Relaxed structures: P63/mmc NbSe2(0001) on R-3 MgTiO3(0001)

9 cells of NbSe2(0001) on 4 of MgTiO3(0001), with [2-1-10] along [1-210]; the film is strained by −3.0% and −3.0% in the plane and +1.9% along its normal. The learned potential PET-MAD placed the film on the substrate, for up to three pairs of terminations. DFT then relaxed up to 6 Å on each side of the interface, with the rest of the substrate held and the rest of the film rigid, and the same atoms of each slab alone.

The interface (32 Mg, 18 Nb, 96 O, 36 Se and 32 Ti atoms), relaxed in r2SCAN+rVV10:
214
Lattice="10.0892 0 0 -5.0446 8.7375 0 0 0 43.2" pbc="T T F"
Mg 2.519 4.367 6.989
Mg 7.564 4.367 6.989
Mg -0.003 8.736 6.989
Mg 5.042 8.736 6.989
O 1.862 0.048 7.319
O 6.906 0.048 7.319
O 4.069 1.589 7.318
O 9.113 1.589 7.318
O 1.63 2.729 7.321
O 6.675 2.729 7.321
O -0.661 4.417 7.319
O 4.384 4.417 7.319
O 1.546 5.957 7.318
O 6.591 5.957 7.318
O -0.892 7.098 7.321
O 4.152 7.098 7.321
Ti -0.003 2.912 8.143
Ti 5.041 2.912 8.143
Ti -2.526 7.28 8.143
Ti 2.519 7.28 8.143
Ti 2.519 1.456 8.652
Ti 7.564 1.456 8.652
Ti -0.003 5.825 8.652
Ti 5.042 5.825 8.652
O 0.847 1.59 9.517
O 5.892 1.59 9.517
O -1.569 2.838 9.516
O 3.476 2.838 9.516
O 0.72 4.308 9.516
O 5.764 4.308 9.516
O -1.675 5.959 9.517
O 3.37 5.959 9.517
O -4.091 7.207 9.516
O 0.954 7.207 9.516
O -1.803 8.677 9.516
O 3.242 8.677 9.516
Mg 0 0.001 10.467
Mg 5.044 0.001 10.467
Mg -2.523 4.369 10.467
Mg 2.522 4.369 10.467
Mg 0 2.913 11.009
Mg 5.044 2.913 11.009
Mg -2.523 7.282 11.009
Mg 2.522 7.282 11.009
O 1.538 0.084 11.933
O 6.583 0.084 11.933
O 4.203 1.29 11.933
O 9.247 1.29 11.933
O 1.826 2.995 11.933
O 6.87 2.995 11.933
O -0.984 4.453 11.933
O 4.061 4.453 11.933
O 1.681 5.659 11.933
O 6.725 5.659 11.933
O -0.697 7.363 11.933
O 4.348 7.363 11.933
Ti 2.522 1.456 12.735
Ti 7.567 1.456 12.735
Ti 0 5.825 12.735
Ti 5.045 5.825 12.735
Ti 0 0 13.349
Ti 5.045 0 13.349
Ti -2.522 4.369 13.349
Ti 2.522 4.369 13.349
O 3.364 0.166 14.151
O 8.409 0.166 14.151
O 0.984 1.372 14.151
O 6.029 1.372 14.151
O 3.219 2.83 14.151
O 8.264 2.83 14.151
O 0.842 4.535 14.151
O 5.886 4.535 14.151
O -1.538 5.741 14.151
O 3.506 5.741 14.151
O 0.697 7.199 14.151
O 5.741 7.199 14.151
Mg 0 2.913 15.047
Mg 5.045 2.913 15.047
Mg -2.522 7.281 15.047
Mg 2.522 7.281 15.047
Mg 2.522 1.456 15.639
Mg 7.567 1.456 15.639
Mg 0 5.825 15.639
Mg 5.045 5.825 15.639
O -0.697 1.538 16.535
O 4.348 1.538 16.535
O 1.538 2.996 16.535
O 6.583 2.996 16.535
O -0.842 4.203 16.535
O 4.203 4.203 16.535
O -3.219 5.907 16.535
O 1.826 5.907 16.535
O -0.984 7.365 16.535
O 4.061 7.365 16.535
O -3.364 8.572 16.535
O 1.681 8.572 16.535
Ti 0 0 17.337
Ti 5.045 0 17.337
Ti -2.522 4.369 17.337
Ti 2.522 4.369 17.337
Ti 0 2.913 17.95
Ti 5.045 2.913 17.95
Ti -2.522 7.281 17.95
Ti 2.522 7.281 17.95
O 0.697 1.374 18.753
O 5.741 1.374 18.753
O -1.68 3.078 18.753
O 3.364 3.078 18.753
O 0.984 4.285 18.753
O 6.029 4.285 18.753
O -1.826 5.743 18.753
O 3.219 5.743 18.753
O -4.203 7.447 18.753
O 0.842 7.447 18.753
O -1.538 8.654 18.753
O 3.506 8.654 18.753
Mg 2.522 1.456 19.661
Mg 7.568 1.456 19.658
Mg 0 5.826 19.659
Mg 5.044 5.825 19.658
Mg 5.046 0.001 20.23
Mg -2.522 4.369 20.227
Mg 2.521 4.369 20.23
Mg -5.044 8.736 20.229
O 1.815 0.062 21.168
O 6.861 0.057 21.168
O 4.083 1.541 21.168
O 9.131 1.534 21.171
O 1.669 2.766 21.168
O 6.713 2.769 21.162
O -0.71 4.429 21.163
O 4.331 4.432 21.17
O 1.565 5.912 21.169
O 6.609 5.908 21.162
O -0.849 7.14 21.171
O 4.186 7.137 21.168
Ti 0.001 2.918 22.049
Ti 5.048 2.909 22.048
Ti -2.527 7.28 22.048
Ti 2.522 7.282 22.053
Ti 2.523 1.456 22.533
Ti 7.575 1.457 22.525
Ti -0.004 5.833 22.526
Ti 5.041 5.818 22.524
O 5.927 1.619 23.342
O 0.68 4.324 23.343
O -4.084 7.165 23.341
O 0.891 1.631 23.378
O -1.557 2.786 23.367
O 3.489 2.781 23.378
O 5.714 4.325 23.366
O -1.635 5.995 23.367
O 3.416 6 23.382
O 0.966 7.149 23.383
O -1.857 8.694 23.378
O 3.185 8.696 23.382
Mg -0.004 0.006 23.772
Mg -2.522 4.368 23.787
Mg 2.53 4.369 23.773
Mg -0.003 8.732 23.775
Se 5.886 1.423 26.442
Se 9.241 1.428 26.427
Se 2.516 1.452 26.4
Se 0.858 4.381 26.442
Se 4.183 4.376 26.425
Se -0.822 7.284 26.425
Se 2.527 7.27 26.374
Se 5.861 7.286 26.437
Se 7.565 4.363 26.524
Nb 7.565 0.417 28.132
Nb 0.887 0.51 28.148
Nb 4.139 0.513 28.145
Nb -0.738 3.329 28.13
Nb 2.518 3.332 28.148
Nb 5.779 3.334 28.126
Nb 0.885 6.34 28.132
Nb 4.161 6.329 28.134
Nb -2.523 6.424 28.127
Se 7.565 4.362 29.72
Se 5.894 1.43 29.824
Se 9.237 1.43 29.828
Se 0.852 4.382 29.827
Se 4.194 4.376 29.83
Se -0.822 7.275 29.827
Se 5.868 7.275 29.832
Se 2.521 1.45 29.891
Se 2.528 7.269 29.878
Se 0.868 2.401 32.865
Se 4.231 2.401 32.865
Se 7.594 2.401 32.865
Se -0.814 5.314 32.865
Se 2.55 5.314 32.865
Se 5.913 5.314 32.865
Se -2.495 8.226 32.865
Se 0.868 8.226 32.865
Se 4.231 8.226 32.865
Nb 0.868 0.456 34.551
Nb 4.231 0.456 34.551
Nb 7.594 0.456 34.551
Nb -0.813 3.369 34.551
Nb 2.55 3.369 34.551
Nb 5.913 3.369 34.551
Nb -2.495 6.281 34.551
Nb 0.868 6.281 34.551
Nb 4.231 6.281 34.551
Se 0.866 2.398 36.26
Se 4.229 2.398 36.26
Se 7.592 2.398 36.26
Se -0.815 5.311 36.26
Se 2.548 5.311 36.26
Se 5.911 5.311 36.26
Se -2.497 8.223 36.26
Se 0.866 8.223 36.26
Se 4.229 8.223 36.26

The strained slab of P63/mmc NbSe2(0001) alone (18 Nb and 36 Se atoms), relaxed in r2SCAN+rVV10:
54
Lattice="10.0892 0 0 -5.0446 8.7375 0 0 0 23.04" pbc="T T F"
Se 2.518 1.451 6.649
Se 5.881 1.451 6.649
Se 9.244 1.451 6.649
Se 0.836 4.364 6.649
Se 4.199 4.364 6.649
Se 7.562 4.364 6.649
Se -0.846 7.276 6.649
Se 2.517 7.276 6.649
Se 5.881 7.276 6.649
Nb 0.836 0.478 8.359
Nb 4.199 0.478 8.359
Nb 7.562 0.478 8.359
Nb -0.845 3.391 8.359
Nb 2.518 3.391 8.359
Nb 5.881 3.391 8.359
Nb -2.527 6.303 8.359
Nb 0.836 6.303 8.359
Nb 4.199 6.303 8.359
Se 2.518 1.448 10.045
Se 5.881 1.448 10.045
Se 9.244 1.448 10.045
Se 0.836 4.361 10.045
Se 4.199 4.361 10.045
Se 7.562 4.361 10.045
Se -0.845 7.274 10.045
Se 2.518 7.274 10.045
Se 5.881 7.274 10.045
Se 0.833 2.433 12.996
Se 4.196 2.433 12.996
Se 7.559 2.433 12.996
Se -0.848 5.346 12.996
Se 2.515 5.346 12.996
Se 5.878 5.346 12.996
Se -2.53 8.258 12.996
Se 0.833 8.258 12.996
Se 4.196 8.258 12.996
Nb 0.834 0.488 14.682
Nb 4.197 0.488 14.682
Nb 7.56 0.488 14.682
Nb -0.848 3.401 14.682
Nb 2.515 3.401 14.682
Nb 5.878 3.401 14.682
Nb -2.53 6.313 14.682
Nb 0.834 6.313 14.682
Nb 4.197 6.313 14.682
Se 0.831 2.43 16.391
Se 4.194 2.43 16.391
Se 7.558 2.43 16.391
Se -0.85 5.342 16.391
Se 2.513 5.342 16.391
Se 5.876 5.342 16.391
Se -2.532 8.255 16.391
Se 0.831 8.255 16.391
Se 4.194 8.255 16.391
